Relaxed structures: amorphous Si47Y39Al14 oxide

A learned potential made each cell by melting and quenching, and DFT then relaxed it at 0 K.

A cell of the glass, with its volume free (Al5O64Si17Y15), relaxed in r2SCAN+rVV10:
101
Lattice="11.002 0 0 0 11.002 0 0 0 11.002" pbc="T T T"
Al 3.029 4.292 0.047
O 8.94 7.109 0.017
O 0.407 6.718 0.125
Si 5.293 10.947 0.28
O 9.51 4.591 0.374
Si 10.031 6.11 0.734
Y 8.143 9.203 0.787
O 10.661 2.017 0.949
O 10.368 9.258 0.914
O 6.426 5.54 1.007
Y 2.353 7.377 0.956
O 5.876 1.334 1.051
O 8.321 0.369 1.185
Si 5.979 7.06 1.249
Y 5.664 3.578 1.418
Y 0.628 10.778 1.413
O 5.056 9.989 1.548
O 3.438 3.958 1.733
O 7.836 2.721 1.961
O 4.492 7.131 1.955
O 2.318 9.464 1.993
Si 7.262 1.183 2.062
O 1.776 5.855 2.279
O 9.921 6.162 2.372
O 6.805 7.718 2.581
Al 3.743 10.162 2.72
Y 9.599 3.918 2.765
Si 2.32 4.472 2.833
O 1.191 3.324 3.089
O 3.413 0.742 3.437
O 0.099 0.271 3.514
O 6.732 0.682 3.48
O 5.62 3.486 3.555
Al 5.217 7.547 3.558
O 8.885 9.561 3.606
O 7.963 5.143 3.863
Y 8.69 7.197 3.943
O 4.447 9.046 4.03
O 3.151 4.743 4.246
Si 10.159 10.245 4.364
Y 1.588 1.636 4.455
Al 6.377 4.755 4.462
O 0.142 8.923 4.625
O 5.491 6.287 4.687
O 2.354 7.278 4.748
Y 5.002 1.774 4.772
O 9.898 3.475 4.978
O 0.862 5.212 5.148
Si 2.381 5.719 5.299
Y 7.388 10.609 5.318
Si 1.496 8.489 5.417
O 7.484 8.245 5.555
O 2.518 9.746 5.613
O 9.56 0.036 5.655
Si 4.174 9.48 5.67
O 5.12 10.765 5.757
Si 10.535 4.648 5.868
O 7.063 1.777 6.034
O 3.226 1.984 5.997
O 9.768 6.182 5.974
O 6.111 4.234 6.141
O 0.853 1.574 6.577
O 4.521 8.281 6.636
O 2.937 5.645 6.811
O 0.876 7.866 6.79
Si 6.855 3.047 7.027
Y 5.142 6.256 6.992
Si 10.436 7.169 7.133
Si 7.739 8.311 7.161
Si 2.292 1.836 7.34
Y 9.765 2.048 7.274
O 10.894 4.126 7.321
O 9.387 8.37 7.348
O 7.233 9.812 7.526
O 8.195 3.624 7.68
O 7.128 7.064 7.962
O 5.691 2.61 8.132
O 2.565 0.461 8.228
O 2.398 3.112 8.28
O 10.734 6.521 8.559
Y 1.503 5.013 8.653
O 8.361 1.132 8.824
O 5.495 5.163 8.884
Al 7.669 10.582 9.04
O 10.621 2.347 9.394
Si 5.537 3.623 9.376
O 8.834 9.525 9.761
Si 2.48 10.985 9.761
Y 7.414 5.908 9.911
Y 10.674 8.471 9.876
O 1.671 9.604 10.06
O 6.895 3.586 10.316
O 6.484 10.497 10.327
O 3.944 0.105 10.435
O 2.936 5.877 10.351
O 4.368 3.321 10.452
Y 8.726 2.334 10.63
O 1.628 1.075 10.69
Si 0.603 2.37 10.664
O 1.405 3.759 10.726
O 6.379 7.799 10.906

A cell of the glass, with its volume free (Al5O61Si17Y13), relaxed in r2SCAN+rVV10:
96
Lattice="10.842 0 0 0 10.842 0 0 0 10.842" pbc="T T T"
O 4.126 0.139 0.11
O 1.151 1.38 0.108
O 8.481 2.886 0.34
O 1.762 5.361 0.539
Y 3.684 6.803 0.57
O 4.97 8.533 0.591
Y 2.012 10.16 0.63
O 6.766 10.245 0.637
O 9.334 8.749 0.678
O 3.639 2.872 0.849
Si 9.105 7.097 0.856
O 6.319 4.227 1.09
O 9.298 0.615 1.257
Si 9.103 2.193 1.686
O 10.366 6.533 1.734
O 7.71 6.775 1.68
Si 1.037 5.992 1.843
Si 9.615 9.926 1.799
O 10.457 2.992 2.016
Al 6.47 5.502 2.21
O 0.332 9.819 2.251
O 5.104 6.584 2.413
O 2.068 7.126 2.435
Y 6.369 8.55 2.394
Si 3.526 2.738 2.481
O 3.203 9.792 2.513
O 4.334 1.377 2.835
O 1.979 2.371 2.815
O 8.49 9.599 2.902
O 8.174 2.331 3.022
O 1.14 4.859 3.03
Si 0.692 3.276 3.209
O 4.041 4.048 3.192
Si 4.071 10.763 3.462
O 6.993 4.63 3.676
O 5.583 10.247 3.853
Y 1.592 8.934 4.029
Y 3.19 5.787 4.069
Si 7.377 3.122 4.206
O 7.298 7.762 4.354
Al 8.427 9.055 4.548
O 0.227 3.087 4.683
O 6.255 2.096 4.755
O 3.118 10.745 4.781
O 3.465 8.036 4.855
Al 6.463 0.379 5.122
O 10.074 8.827 5.131
O 1.013 7.011 5.152
O 5.036 6.134 5.416
Y 7.238 5.948 5.547
O 7.986 10.466 5.461
O 8.056 3.624 5.633
O 2.703 4.655 5.979
Si 4.428 7.503 6.022
Si 10.562 7.459 5.963
O 9.226 6.592 6.193
O 1.148 10.326 6.245
Si 2.604 0.193 6.321
O 9.78 1.741 6.526
O 5.54 0.416 6.602
O 2.858 1.752 6.575
Y 0.758 3.355 6.737
O 5.532 8.444 6.671
Si 8.7 2.851 7.045
Y 9.805 10.521 6.955
Y 4.926 2.412 7.241
O 3.402 6.956 7.285
Si 3.224 5.291 7.363
O 3.381 10.016 7.403
O 10.826 7.978 7.516
Al 5.145 9.871 7.526
O 9.641 4.016 7.636
O 4.768 4.681 7.687
O 7.447 2.098 7.796
O 6.877 6.242 7.802
O 8.379 9.472 8.301
Y 8.739 7.346 8.371
Y 1.932 8.556 8.358
O 2.133 4.891 8.462
O 1.03 2.252 8.603
Si 5.875 5.406 8.762
O 3.892 2.431 9.124
O 9.818 0.771 9.176
O 5.693 10.024 9.156
O 1.187 10.369 9.238
O 6.808 4.227 9.384
Si 0.532 1.001 9.486
Y 7.8 0.354 9.613
O 4.946 6.116 9.829
Y 2.054 3.464 10.139
O 9.066 6.481 10.244
O 2.387 8.275 10.41
O 6.241 1.953 10.524
Al 4.51 1.816 10.599
Si 6.978 3.397 10.76
Si 5.365 9.91 10.751

A cell of the glass, with its volume free (Al5O64Si17Y15), relaxed in r2SCAN+rVV10:
101
Lattice="10.9172 0 0 0 10.9172 0 0 0 10.9172" pbc="T T T"
O 6.744 3.391 0.023
O 4.036 8.158 0.051
O 6.321 7.087 0.44
Y 9.3 0.258 0.47
O 4.009 2.43 0.488
O 6.155 9.71 0.506
Al 8.321 3.772 0.632
O 8.422 5.505 0.719
O 10.662 7.853 0.738
Y 1.893 8.945 0.655
Y 0.485 5.72 0.903
Si 3.274 1.123 1.004
Y 4.027 6.069 1.096
Si 7.129 6.126 1.527
O 7.177 0.862 1.645
O 2.489 4.571 1.618
O 0.427 10.262 1.734
O 1.924 1.608 1.868
O 5.97 5.056 1.936
O 8.416 9.576 1.895
Si 6.932 10.201 1.856
Y 5.852 2.708 1.967
O 2.202 7.286 2.097
O 4.371 0.68 2.177
O 10.192 1.484 2.264
O 8.251 3.29 2.322
Si 0.699 0.697 2.54
O 10.395 5.952 2.782
O 7.559 7.001 2.824
O 3.231 9.498 2.87
Y 9.567 7.99 3.068
O 5.938 9.79 3.143
Si 9.418 2.611 3.228
O 4.509 7.231 3.343
Si 3.064 7.915 3.295
Si 4.453 10.472 3.336
Y 2.334 3.425 3.453
O 10.674 3.644 3.488
O 4.527 2.981 3.633
O 1.118 0.718 4.067
Si 10.577 5.217 4.308
O 1.374 5.431 4.364
O 8.807 1.935 4.509
Y 6.357 7.643 4.651
O 2.203 7.963 4.667
O 8.114 8.92 4.746
O 4.305 0.032 4.863
O 9.761 6.574 4.943
O 10.508 9.61 5.339
Si 1.924 6.545 5.409
Al 0.725 0.03 5.63
Y 4.672 2.277 5.631
O 2.678 2.958 5.582
O 3.425 5.989 5.733
O 10.514 4.399 5.837
Si 9.026 9.433 5.978
O 5.155 8.809 6.407
O 6.71 6.476 6.475
Al 3.857 10.162 6.525
O 2.138 10.473 6.535
Y 8.891 2.193 6.609
O 8.017 4.292 6.57
O 0.124 1.276 6.688
O 1.006 6.743 6.689
O 6.623 1.878 6.78
O 5.146 4.371 6.768
O 8.583 10.77 6.837
Y 1.13 3.219 7.027
Si 6.697 4.991 7.096
Si 3.879 5.354 7.143
Y 9.582 6.117 7.065
O 8.768 8.426 7.288
O 4.53 0.586 7.492
Si 4.835 8.203 7.907
O 2.638 4.795 7.981
O 4.355 6.65 8.027
Si 5.934 1.211 8.096
O 3.451 9.029 8.154
Al 8.106 9.856 8.341
O 10.125 3.196 8.37
Y 1.86 7.216 8.647
O 6.755 4.861 8.728
Y 1.772 0.18 8.752
O 6.911 0.169 8.847
O 2.067 2.271 8.788
O 5.41 2.506 8.966
O 10.5 6.793 9.025
O 5.967 8.457 9.07
O 0.947 9.068 9.562
Si 5.864 3.892 9.699
Si 10.503 2.621 9.834
O 9.041 9.526 9.8
O 10.908 1.024 9.945
Al 10.272 8.254 9.971
Y 2.644 3.812 10.171
O 4.626 4.778 10.211
O 2.18 6.205 10.477
O 9.123 2.482 10.728
O 0.431 3.752 10.666
Si 5.605 8.393 10.7
O 2.822 10.911 10.888

A cell of the glass, with its volume free (Al6O64Si17Y14), relaxed in r2SCAN+rVV10:
101
Lattice="10.9278 0 0 0 10.9278 0 0 0 10.9278" pbc="T T T"
O 6.511 3.992 0.056
O 3.982 4.245 0.141
Y 5.27 2.058 0.293
Y 8.336 5.901 0.444
Al 6.899 9.855 0.412
O 5.88 6.418 0.526
O 3.362 8.666 0.543
O 8.308 8.499 0.605
O 7.416 0.547 0.929
O 1.471 5.835 0.925
Al 1.522 9.04 0.934
O 10.646 9.461 0.946
Y 1.91 3.655 1.121
O 8.945 2.763 1.173
O 2.341 10.642 1.483
O 5.967 8.83 1.655
Si 9.477 8.657 1.755
Si 7.918 1.74 1.9
Si 5.944 7.236 1.927
O 3.786 2.01 2.054
O 9.914 7.127 2.052
O 6.511 2.446 2.309
Si 2.619 0.92 2.492
O 1.75 8.284 2.54
O 7.359 6.63 2.55
O 1.25 1.742 2.681
Y 3.766 9.075 2.74
O 4.654 6.9 2.809
O 0.854 4.298 2.958
O 8.804 9.458 2.991
O 8.681 1.149 3.206
Y 0.78 6.469 3.195
O 3.337 0.298 3.849
Si 8.13 10.691 3.85
Al 0.738 2.876 3.896
O 6.473 10.825 3.902
Y 5.218 1.988 3.994
Si 7.642 6.684 4.222
O 4.418 4.027 4.524
O 7.005 5.222 4.634
O 6.518 7.779 4.677
O 2.397 5.584 4.843
O 9.093 6.976 4.793
O 3.646 8.388 4.825
O 10.327 2.753 4.93
Y 4.719 6.386 4.936
O 2.133 2.768 5.078
Si 3.004 4.135 5.295
O 0.782 7.507 5.275
O 8.538 10.353 5.352
Al 2.11 8.587 5.659
Y 6.086 9.647 5.781
O 1.178 10.025 5.949
Y 9.924 8.704 5.975
Y 2.633 0.653 6.124
O 4.789 1.112 6.078
O 6.4 2.824 6.107
Al 7.291 4.289 6.093
Si 10.214 3.107 6.473
O 8.742 3.659 6.808
O 3.226 4.511 6.866
Y 1.346 6.105 7.021
O 4.185 9.863 6.999
O 0.131 4.364 7.053
O 5.195 7.387 7.104
Si 5.797 1.769 7.202
O 7.146 5.557 7.241
O 10.577 1.761 7.32
O 2.606 7.885 7.302
O 7.58 8.923 7.274
O 6.881 0.526 7.513
O 10.321 7.415 7.742
Si 4.076 8.431 7.713
O 2.441 1.749 8.001
Y 9.184 5.498 8.21
Si 7.77 10.245 8.167
O 9.464 10.47 8.158
Al 6.296 6.583 8.339
Si 10.247 0.929 8.644
O 5.209 2.365 8.584
Y 3.338 3.769 8.854
O 5.104 5.508 9.156
O 1.743 5.584 9.215
O 4.609 8.501 9.247
O 0.649 0.461 9.431
Si 2.219 0.966 9.409
O 7.735 6.807 9.409
O 2.958 10.462 9.516
O 9.262 1.675 9.668
Y 9.824 8.517 9.708
O 7.546 9.901 9.687
O 8.95 4.241 9.972
O 10.267 6.378 10.247
O 1.13 8.066 10.328
Si 4.04 9.583 10.347
Si 1.006 6.417 10.425
O 2.848 2.035 10.456
Si 9.648 2.957 10.633
Si 5.351 5.055 10.701
O 0.297 3.133 10.772
O 5.208 10.595 10.866

A cell of the glass, with its volume free (Al5O66Si18Y15), relaxed in r2SCAN+rVV10:
104
Lattice="11.0383 0 0 0 11.0383 0 0 0 11.0383" pbc="T T T"
O 3.691 6.862 0.038
O 6.841 9.709 0.151
Si 9.003 3.635 0.343
Si 6.763 0.272 0.392
Si 7.876 8.504 0.506
O 2.488 3.496 0.599
O 3.323 10.831 0.567
O 7.422 3.577 0.699
Si 1.215 8.242 1.031
O 8.089 0.884 1.093
O 9.217 9.007 1.233
O 7.26 7.225 1.328
O 0.735 9.77 1.299
O 5.594 0.665 1.468
O 10.097 3.26 1.511
O 0.168 7.092 1.481
Y 10.061 0.196 1.625
O 4.82 3.278 1.64
Si 3.709 6.959 1.645
Si 3.359 3.903 1.871
O 2.567 8.097 1.928
O 3.399 5.499 2.248
O 4.984 7.739 2.163
Y 4.319 10.01 2.395
Y 6.716 2.441 2.454
Al 6.633 7.681 2.975
O 6.607 9.499 2.981
O 2.638 3.063 3.078
Y 10.311 8.195 3.191
Al 10.039 3.095 3.332
O 10.683 1.416 3.421
O 9.143 10.275 3.54
O 8.318 3.178 3.757
O 8.32 7.451 3.806
Si 7.545 10.347 4.009
O 7.057 0.822 4.124
O 10.883 4.467 4.109
O 1.038 9.392 4.137
O 4.24 0.088 4.192
O 1.212 6.795 4.35
O 5.952 7.208 4.51
O 3.511 8.325 4.461
Si 3.139 3.239 4.58
O 4.718 3.613 4.631
Si 1.907 8.252 4.888
Si 0.895 5.29 4.984
Y 10.614 10.96 5.224
O 2.197 4.341 5.279
Si 8.449 8.067 5.327
Si 4.662 7.543 5.378
O 9.975 8.531 5.442
O 7.541 9.454 5.433
O 2.938 1.906 5.519
Si 4.113 0.677 5.65
Y 7.476 2.345 5.731
O 4.066 6.154 5.873
Al 5.013 4.726 5.972
O 9.336 1.409 6.137
O 6.758 4.67 6.097
O 5.438 1.24 6.409
O 0.463 5.608 6.538
O 8.038 7.048 6.534
O 1.944 8.302 6.482
O 5.068 8.42 6.705
O 3.297 10.859 6.802
Si 7.774 5.466 7.08
O 9.048 4.483 7.152
O 4.365 3.992 7.405
O 0.048 10.736 7.47
Al 4.219 9.633 7.626
Al 10.699 4.518 7.68
Y 2.457 2.185 7.779
O 7.268 1.796 7.958
O 0.261 2.892 7.959
Y 1.416 7.072 8.062
Y 7.102 8.537 8.232
O 8.666 10.086 8.248
O 5.716 10.392 8.23
Si 5.871 1.023 8.347
Y 9.45 1.416 8.312
O 7.182 5.859 8.497
Si 10.242 9.812 8.541
O 3.562 6.314 8.633
O 10.629 8.238 8.563
O 4.38 1.622 8.752
Si 3.958 4.673 8.818
O 2.499 4.009 9.012
O 3.374 8.855 9.022
O 0.137 5.424 9.145
Si 4.114 7.495 9.651
O 5.679 7.649 9.684
O 1.884 1.473 9.819
O 5.005 4.499 10.005
O 10.543 10.647 9.953
O 6.26 1.011 10.096
O 9.603 2.752 10.14
O 8.246 7.822 10.106
Y 1.776 10.39 10.222
Y 0.802 3.387 10.289
Y 10.228 6.947 10.45
O 1.344 8.043 10.466
Y 6.811 5.635 10.599
Y 4.085 1.796 10.95
O 9.072 5.213 10.954

A cell of the glass, with its volume free (Al5O66Si18Y15), relaxed in r2SCAN+rVV10:
104
Lattice="11.1272 0 0 0 11.1272 0 0 0 11.1272" pbc="T T T"
O 9.143 9.951 0.075
Y 6.165 6.026 0.329
Y 7.997 0.711 0.585
O 10.072 4.08 0.619
O 8.075 7.448 0.641
Al 4.92 2.533 1.182
Si 2.136 5.412 1.166
O 3.484 10.697 1.165
Y 9.961 6.143 1.313
O 1.028 6.586 1.331
O 3.649 6.034 1.408
O 5.947 1.028 1.53
O 5.844 4.018 1.489
O 9.881 0.915 1.741
O 1.303 0.885 1.919
O 1.924 4.103 2.096
Y 11.024 2.799 2.221
Si 2.816 0.535 2.323
O 3.655 2.028 2.384
O 5.799 6.849 2.563
O 7.654 10.715 2.793
Si 6.103 0.086 2.901
Si 4.247 6.422 2.871
O 8.399 3.066 3.015
O 10.835 4.929 3.211
O 8.569 6.064 3.24
O 5.323 9.814 3.225
Y 6.656 4.779 3.412
O 3.247 7.515 3.478
O 4.332 5.025 3.732
Y 9.628 0.005 3.754
O 3.006 11.056 3.789
Y 2.918 3.447 3.96
Y 7.107 8.433 4.073
O 5.675 1.009 4.153
O 10.99 1.928 4.248
Si 9.716 5.417 4.234
O 9.34 8.983 4.276
Si 8.377 2.81 4.598
O 1.039 8.276 4.828
Al 4.299 10.343 4.8
Si 2.573 7.821 4.929
O 6.876 3.331 5.111
O 6.57 6.35 5.065
O 8.564 1.337 5.182
O 9.255 4.115 5.177
Al 10.51 8.142 5.292
O 10.094 6.433 5.445
Al 5.842 2.013 5.545
O 3.557 8.892 5.635
O 6.028 9.929 5.573
O 4.223 2.705 5.671
O 2.748 6.411 5.742
Si 0.237 1.639 5.793
O 1.839 2.053 5.77
O 11.117 0.012 5.999
O 3.824 0.202 6.325
Si 3.244 1.68 6.531
O 7.669 8.021 6.489
Si 6.851 6.636 6.612
O 1.037 4.923 6.947
O 6.294 1.162 7.017
O 10.577 2.369 6.97
O 10.311 8.876 6.971
Si 6.423 10.614 6.978
Si 2.23 5.922 7.203
Y 10.124 4.542 7.262
O 8.019 10.466 7.293
O 5.422 6.684 7.43
Si 0.1 10.243 7.42
O 7.844 5.665 7.5
Al 8.637 8.879 7.657
O 1.58 9.889 7.753
O 3.391 4.957 7.915
Y 3.533 9.18 8.015
O 3.236 2.093 8.068
Y 8.726 1.252 8.249
O 8.359 3.359 8.152
O 2.091 7.194 8.195
O 5.528 10.109 8.206
O 5.821 4.179 8.282
Si 4.84 5.497 8.421
Si 7.39 4.514 8.651
O 10.455 10.939 8.656
Y 5.048 1.123 9.177
O 10.942 4.107 9.232
O 8.341 8.327 9.229
Y 2.375 3.341 9.658
O 3.376 10.949 9.674
O 7.094 0.971 9.783
O 4.797 6.053 9.891
O 7.572 5.038 10.134
O 9.517 1.89 10.296
Y 1.455 7.48 10.346
Si 10.499 3.19 10.45
O 3.463 8.528 10.378
O 4.194 2.553 10.709
O 2.098 5.209 10.683
O 10.392 7.596 10.719
Si 8.944 8.388 10.72
O 0.76 2.38 10.901
Si 2.983 9.991 10.91
O 1.367 9.692 11.039
Y 11.103 0.186 11.111
